Relaxed surfaces of Pt6Cu5In (P2/m)

Miller indices refer to the conventional cell with roughly a = 4.6 Å, b = 5.7 Å, c = 6.7 Å, beta = 95.6°. A slab's termination, or an adsorbate's site, needn't be the most stable one. Unless it was free, the lattice is the bulk crystal's, which may come from another functional.

A (100) slab (10 Cu, 2 In and 12 Pt atoms), relaxed in r2SCAN with the first 14 atoms held:
24
Lattice="5.6144 0 0 0 6.6463 0 0 0 22.7315" pbc="T T F"
Cu 0 4.234 6.156
Cu 2.807 4.249 6.17
Pt 1.383 6.316 6.722
Pt 4.231 6.316 6.722
Cu 0 1.702 7.437
Cu 2.807 1.765 7.361
Pt 1.385 3.766 8.22
Pt 4.23 3.766 8.22
Cu 0 6.014 8.976
In 2.807 6.014 8.976
Pt 1.379 1.563 9.77
Pt 4.235 1.563 9.77
Cu 2.807 3.636 10.501
Cu 0 3.692 10.461
Pt 1.383 5.815 11.274
Pt 4.231 5.815 11.274
Cu 0 1.336 11.938
Cu 2.807 1.366 11.948
Pt 1.371 3.461 12.745
Pt 4.244 3.461 12.745
Cu 0 5.602 13.504
In 2.807 5.484 13.811
Pt 1.372 1.085 14.068
Pt 4.242 1.085 14.068

A (100) slab (10 Cu, 2 In and 12 Pt atoms), relaxed in r2SCAN with the first 14 atoms held:
24
Lattice="5.6144 0 0 0 6.6463 0 0 0 22.7315" pbc="T T F"
Pt 1.366 1.083 6.138
Pt 4.248 1.083 6.138
In 2.807 5.49 6.45
Cu 0 5.6 6.734
Pt 1.373 3.451 7.49
Pt 4.241 3.451 7.49
Cu 2.807 1.324 8.239
Cu 0 1.329 8.284
Pt 1.358 5.803 8.985
Pt 4.256 5.803 8.985
Cu 2.807 3.636 9.731
Cu 0 3.692 9.77
Pt 1.379 1.563 10.461
Pt 4.235 1.563 10.461
Cu 0 6.026 11.291
In 2.807 6.018 11.264
Pt 1.385 3.767 12.01
Pt 4.23 3.767 12.01
Cu 0 1.705 12.798
Cu 2.807 1.768 12.873
Pt 1.386 6.321 13.525
Pt 4.229 6.321 13.525
Cu 0 4.235 14.075
Cu 2.807 4.247 14.062

A (100) slab with S added as an adsorbate (10 Cu, 2 In, 12 Pt and 1 S atoms), relaxed in r2SCAN with the first 14 atoms held:
25
Lattice="5.6144 0 0 0 6.6463 0 0 0 22.7315" pbc="T T F"
Cu 0 4.234 6.156
Cu 2.807 4.249 6.17
Pt 1.383 6.316 6.722
Pt 4.231 6.316 6.722
Cu 0 1.702 7.437
Cu 2.807 1.765 7.361
Pt 1.385 3.766 8.22
Pt 4.23 3.766 8.22
Cu 0 6.014 8.976
In 2.807 6.014 8.976
Pt 1.379 1.563 9.77
Pt 4.235 1.563 9.77
Cu 2.807 3.636 10.501
Cu 0 3.692 10.461
Pt 1.386 5.798 11.265
Pt 4.228 5.798 11.265
Cu 0 1.276 11.932
Cu 2.807 1.351 11.941
Pt 1.39 3.482 12.772
Pt 4.225 3.482 12.772
Cu 0 5.69 13.5
In 2.807 5.446 13.844
Pt 1.463 1.074 14.155
Pt 4.151 1.074 14.155
S 0 2.759 14.604

A (100) slab with S added as an adsorbate (10 Cu, 2 In, 12 Pt and 1 S atoms), relaxed in r2SCAN with the first 14 atoms held:
25
Lattice="5.6144 0 0 0 6.6463 0 0 0 22.7315" pbc="T T F"
Cu 0 4.234 6.156
Cu 2.807 4.249 6.17
Pt 1.383 6.316 6.722
Pt 4.231 6.316 6.722
Cu 0 1.702 7.437
Cu 2.807 1.765 7.361
Pt 1.385 3.766 8.22
Pt 4.23 3.766 8.22
Cu 0 6.014 8.976
In 2.807 6.014 8.976
Pt 1.379 1.563 9.77
Pt 4.235 1.563 9.77
Cu 2.807 3.636 10.501
Cu 0 3.692 10.461
Pt 1.364 5.817 11.279
Pt 4.251 5.817 11.279
Cu 2.807 1.353 11.929
Cu 0 1.319 11.969
Pt 1.369 3.424 12.722
Pt 4.246 3.424 12.722
Cu 0 5.48 13.633
In 2.807 5.47 13.688
Pt 1.467 1.142 14.136
Pt 4.147 1.141 14.136
S 5.614 0.169 15.53

A (100) slab with S added as an adsorbate (10 Cu, 2 In, 12 Pt and 1 S atoms), relaxed in r2SCAN with the first 14 atoms held:
25
Lattice="5.6144 0 0 0 6.6463 0 0 0 22.7315" pbc="T T F"
Pt 1.366 1.083 6.138
Pt 4.248 1.083 6.138
In 2.807 5.49 6.45
Cu 0 5.6 6.734
Pt 1.373 3.451 7.49
Pt 4.241 3.451 7.49
Cu 2.807 1.324 8.239
Cu 0 1.329 8.284
Pt 1.358 5.803 8.985
Pt 4.256 5.803 8.985
Cu 2.807 3.636 9.731
Cu 0 3.692 9.77
Pt 1.379 1.563 10.461
Pt 4.235 1.563 10.461
In 2.807 6.038 11.295
Cu 0 6.061 11.309
Pt 1.386 3.797 11.982
Pt 4.228 3.797 11.982
Cu 0 1.718 12.758
Cu 2.807 1.772 12.812
Pt 1.331 6.342 13.627
Pt 4.283 6.342 13.627
Cu 2.807 3.981 14.094
Cu 0 4.142 14.059
S 2.807 5.824 15.28
